Relaxed crystal structures

MgNi7Ge4O16 (R-3m), relaxed in HSE06:
{"group": "R-3m", "cell": {"a": 5.819, "c": 28.519}, "sites": [["Mg", "3a", 0, 0, 0], ["Ni", "3b", 0, 0, 0.5], ["Ni", "18h", 0.4998, 0.5002, 0.25], ["Ge", "6c", 0, 0, 0.1875], ["Ge", "6c", 0, 0, 0.3119], ["O", "6c", 0, 0, 0.1252], ["O", "6c", 0, 0, 0.3744], ["O", "18h", 0.833, 0.167, 0.0416], ["O", "18h", 0.8329, 0.1671, 0.5416]]}

MgNi7Ti4O16 (R-3m), relaxed in HSE06:
{"group": "R-3m", "cell": {"a": 5.894, "c": 28.874}, "sites": [["Mg", "3a", 0, 0, 0], ["Ni", "3b", 0, 0, 0.5], ["Ni", "18h", 0.4997, 0.5003, 0.2499], ["Ti", "6c", 0, 0, 0.1875], ["Ti", "6c", 0, 0, 0.3121], ["O", "6c", 0, 0, 0.1242], ["O", "6c", 0, 0, 0.3756], ["O", "18h", 0.8354, 0.1646, 0.0421], ["O", "18h", 0.8357, 0.1643, 0.5419]]}

MgNi7Sn4O16 (R-3m), relaxed in HSE06:
{"group": "R-3m", "cell": {"a": 6.041, "c": 29.541}, "sites": [["Mg", "3a", 0, 0, 0], ["Ni", "3b", 0, 0, 0.5], ["Ni", "18h", 0.4998, 0.5002, 0.25], ["Sn", "6c", 0, 0, 0.1876], ["Sn", "6c", 0, 0, 0.3121], ["O", "6c", 0, 0, 0.1211], ["O", "6c", 0, 0, 0.3787], ["O", "18h", 0.8435, 0.1565, 0.043], ["O", "18h", 0.8438, 0.1562, 0.543]]}

CaNi2O4 (Fddd), relaxed in HSE06:
{"group": "Fddd", "origin": 2, "cell": {"a": 6.845, "b": 8.814, "c": 10.037}, "sites": [["Ca", "8a", 0.125, 0.125, 0.125], ["Ni", "16d", 0.5, 0.5, 0.5], ["O", "32h", 0.0158, 0.2889, 0.9761]]}

MgNi7Hf4O16 (R-3m), relaxed in HSE06:
{"group": "R-3m", "cell": {"a": 6.068, "c": 29.645}, "sites": [["Mg", "3a", 0, 0, 0], ["Ni", "3b", 0, 0, 0.5], ["Ni", "18h", 0.4998, 0.5002, 0.25], ["Hf", "6c", 0, 0, 0.1876], ["Hf", "6c", 0, 0, 0.3121], ["O", "6c", 0, 0, 0.1215], ["O", "6c", 0, 0, 0.3784], ["O", "18h", 0.8425, 0.1575, 0.0428], ["O", "18h", 0.8427, 0.1573, 0.5428]]}

CaNi2O4 (Pbcm), relaxed in HSE06:
{"group": "Pbcm", "cell": {"a": 3.093, "b": 9.652, "c": 9.418}, "sites": [["Ca", "4d", 0.2032, 0.1492, 0.25], ["Ni", "8e", 0.2722, 0.6078, 0.5692], ["O", "4c", 0.1035, 0.25, 0], ["O", "4d", 0.2938, 0.8159, 0.25], ["O", "8e", 0.2829, 0.5207, 0.1053]]}

Bi3Ni2CoO8 (Pmc21), relaxed in r2SCAN+U:
{"group": "Pmc2_1", "cell": {"a": 11.515, "b": 5.647, "c": 5.692}, "sites": [["Bi", "2a", 0, 0.2691, 0.69], ["Bi", "4c", 0.3162, 0.2687, 0.7134], ["Ni", "4c", 0.1764, 0.2415, 0.2669], ["Co", "2b", 0.5, 0.2801, 0.2641], ["O", "2a", 0, 0.312, 0.3137], ["O", "4c", 0.1614, 0.9302, 0.0923], ["O", "4c", 0.2115, 0.4682, -0.0072], ["O", "4c", 0.3558, 0.1559, 0.303], ["O", "2b", 0.5, 0.5013, 0.5165]]}

Bi3Ni2CoO8 (Pmc21), relaxed in HSE06:
{"group": "Pmc2_1", "cell": {"a": 11.516, "b": 5.663, "c": 5.715}, "sites": [["Bi", "2a", 0, 0.27, 0.69], ["Bi", "4c", 0.3133, 0.2685, 0.7189], ["Ni", "4c", 0.1763, 0.2417, 0.2765], ["Co", "2b", 0.5, 0.286, 0.2849], ["O", "2a", 0, 0.3097, 0.3213], ["O", "4c", 0.1605, 0.9321, 0.1016], ["O", "4c", 0.2108, 0.4723, 0.0073], ["O", "4c", 0.3565, 0.16, 0.3211], ["O", "2b", 0.5, 0.4871, 0.5489]]}

MgNi7Si4O16 (R-3m), relaxed in r2SCAN+U:
{"group": "R-3m", "cell": {"a": 5.692, "c": 27.955}, "sites": [["Mg", "3a", 0, 0, 0], ["Ni", "3b", 0, 0, 0.5], ["Ni", "18h", 0.4997, 0.5003, 0.25], ["Si", "6c", 0, 0, 0.1875], ["Si", "6c", 0, 0, 0.3119], ["O", "6c", 0, 0, 0.1282], ["O", "6c", 0, 0, 0.3714], ["O", "18h", 0.8254, 0.1746, 0.0407], ["O", "18h", 0.825, 0.175, 0.5406]]}

CdNi2O4 (I41/amd), relaxed in HSE06:
{"group": "I4_1/amd", "origin": 2, "cell": {"a": 5.703, "c": 9.371}, "sites": [["Cd", "4a", 0, 0.75, 0.125], ["Ni", "8d", 0, 0, 0.5], ["O", "16h", 0, 0.0374, 0.27]]}
